Relaxed structures: Fm-3m Rh(110) on Cmcm Ta3N5(001)

4 cells of Rh(110) on 2 of Ta3N5(001), with [1-10] along [1-10]; the film is strained by +2.0% and −4.5% in the plane and +1.7% along its normal. The learned potential PET-MAD placed the film on the substrate, for up to three pairs of terminations. DFT then relaxed up to 6 Å on each side of the interface, with the rest of the substrate held and the rest of the film rigid, and the same atoms of each slab alone.

The interface (N50Rh36Ta30), relaxed in r2SCAN+rVV10:
116
Lattice="-1.937 5.1202 0 -5.811 -5.1202 0 0 0 50.4" pbc="T T F"
N -3.877 -3.101 6.812
N -1.94 2.02 6.812
Ta -5.814 -3.659 7.078
Ta -3.877 1.461 7.078
N -3.876 -0.303 7.535
N -1.939 4.817 7.535
Ta -3.875 -1.88 8.638
Ta -1.938 3.241 8.638
N -5.812 -2.613 8.747
N -3.875 2.507 8.747
N -3.872 -0.463 10.146
N -1.935 4.658 10.146
N -3.875 -3.133 10.549
N -1.938 1.987 10.549
Ta -5.809 -3.74 10.747
Ta -3.872 1.381 10.747
Ta -3.874 -1.368 11.959
Ta -1.937 3.752 11.959
N -5.811 -1.963 12.099
N -3.874 3.158 12.099
N -5.811 -4.639 12.567
N -3.874 0.482 12.567
Ta -5.811 -3.104 13.911
N -3.874 -2.426 13.911
Ta -3.874 2.016 13.911
N -1.937 2.694 13.911
N -5.811 -4.639 15.255
N -3.874 0.482 15.255
N -5.811 -1.963 15.722
N -3.874 3.158 15.722
Ta -3.874 -1.368 15.862
Ta -1.937 3.752 15.862
Ta -5.811 -3.752 17.095
Ta -3.874 1.368 17.095
N -3.874 -3.158 17.235
N -1.937 1.963 17.235
N -3.874 -0.482 17.703
N -1.937 4.639 17.703
N -5.811 -2.694 19.047
Ta -3.874 -2.016 19.047
N -3.874 2.426 19.047
Ta -1.937 3.104 19.047
N -3.874 -0.482 20.391
N -1.937 4.639 20.391
N -3.874 -3.158 20.858
N -1.937 1.963 20.858
Ta -5.811 -3.752 20.998
Ta -3.874 1.368 20.998
Ta -3.874 -1.368 22.231
Ta -1.937 3.752 22.231
N -5.811 -1.963 22.372
N -3.874 3.158 22.372
N -5.811 -4.639 22.839
N -3.874 0.482 22.839
Ta -5.811 -3.104 24.183
N -3.874 -2.426 24.183
Ta -3.874 2.016 24.183
N -1.937 2.694 24.183
N -5.811 -4.639 25.527
N -3.874 0.482 25.527
N -5.811 -1.963 25.994
N -3.874 3.158 25.994
Ta -3.874 -1.368 26.134
Ta -1.937 3.752 26.134
Ta -5.81 -3.744 27.35
Ta -3.88 1.391 27.358
N -3.881 -3.141 27.503
N -1.937 1.967 27.481
N -3.844 -0.453 27.98
N -1.937 4.636 27.99
N -5.832 -2.726 29.293
Ta -3.896 -1.951 29.347
N -3.87 2.438 29.309
Ta -1.951 3.123 29.325
N -4.133 -0.464 30.745
N -1.874 4.553 30.707
N -3.876 -3.099 30.992
Ta -5.75 -3.826 31.061
Ta -3.923 1.35 31.175
N -1.928 1.858 31.17
Rh -2.297 3.557 32.448
Rh -4.868 -0.603 32.784
Rh -1.624 0.82 32.924
Rh -3.967 -3.124 32.963
Rh -6.176 -2.431 34.228
Rh -2.728 -1.162 34.167
Rh -7.116 0.097 34.207
Rh -3.734 1.416 34.208
Rh -3.984 -3.077 35.545
Rh -4.915 -0.534 35.492
Rh -1.549 0.747 35.541
Rh -2.536 3.322 35.523
Rh -6.143 -2.441 36.901
Rh -2.76 -1.162 36.902
Rh -7.102 0.11 36.899
Rh -3.736 1.396 36.918
Rh -3.97 -3.085 38.277
Rh -4.939 -0.525 38.277
Rh -1.549 0.755 38.277
Rh -2.517 3.315 38.277
Rh -6.149 -2.445 39.586
Rh -2.76 -1.165 39.586
Rh -7.118 0.115 39.586
Rh -3.728 1.395 39.586
Rh -3.97 -3.084 40.973
Rh -4.938 -0.524 40.973
Rh -1.549 0.756 40.973
Rh -2.517 3.316 40.973
Rh -6.148 -2.446 42.347
Rh -2.758 -1.166 42.347
Rh -7.117 0.114 42.347
Rh -3.727 1.394 42.347
Rh -3.969 -3.088 43.588
Rh -4.937 -0.528 43.588
Rh -1.547 0.752 43.588
Rh -2.516 3.312 43.588

The strained slab of Fm-3m Rh(110) alone (Rh36), relaxed in r2SCAN+rVV10:
36
Lattice="-1.937 5.1202 0 -5.811 -5.1202 0 0 0 24" pbc="T T F"
Rh -3.976 -3.083 6.681
Rh -4.944 -0.523 6.681
Rh -1.555 0.757 6.681
Rh -2.523 3.317 6.681
Rh -6.155 -2.443 7.933
Rh -2.765 -1.163 7.933
Rh -7.124 0.117 7.933
Rh -3.734 1.397 7.933
Rh -3.976 -3.083 9.278
Rh -4.945 -0.523 9.278
Rh -1.555 0.757 9.278
Rh -2.523 3.317 9.278
Rh -6.155 -2.443 10.666
Rh -2.765 -1.163 10.666
Rh -7.124 0.117 10.666
Rh -3.734 1.397 10.666
Rh -3.976 -3.083 12.012
Rh -4.945 -0.523 12.012
Rh -1.555 0.757 12.012
Rh -2.523 3.317 12.012
Rh -6.155 -2.443 13.32
Rh -2.766 -1.163 13.32
Rh -7.124 0.117 13.32
Rh -3.734 1.397 13.32
Rh -3.976 -3.082 14.708
Rh -4.944 -0.522 14.708
Rh -1.555 0.758 14.708
Rh -2.523 3.318 14.708
Rh -6.154 -2.444 16.082
Rh -2.764 -1.164 16.082
Rh -7.123 0.116 16.082
Rh -3.733 1.396 16.082
Rh -3.975 -3.086 17.323
Rh -4.943 -0.525 17.323
Rh -1.553 0.755 17.323
Rh -2.522 3.315 17.323
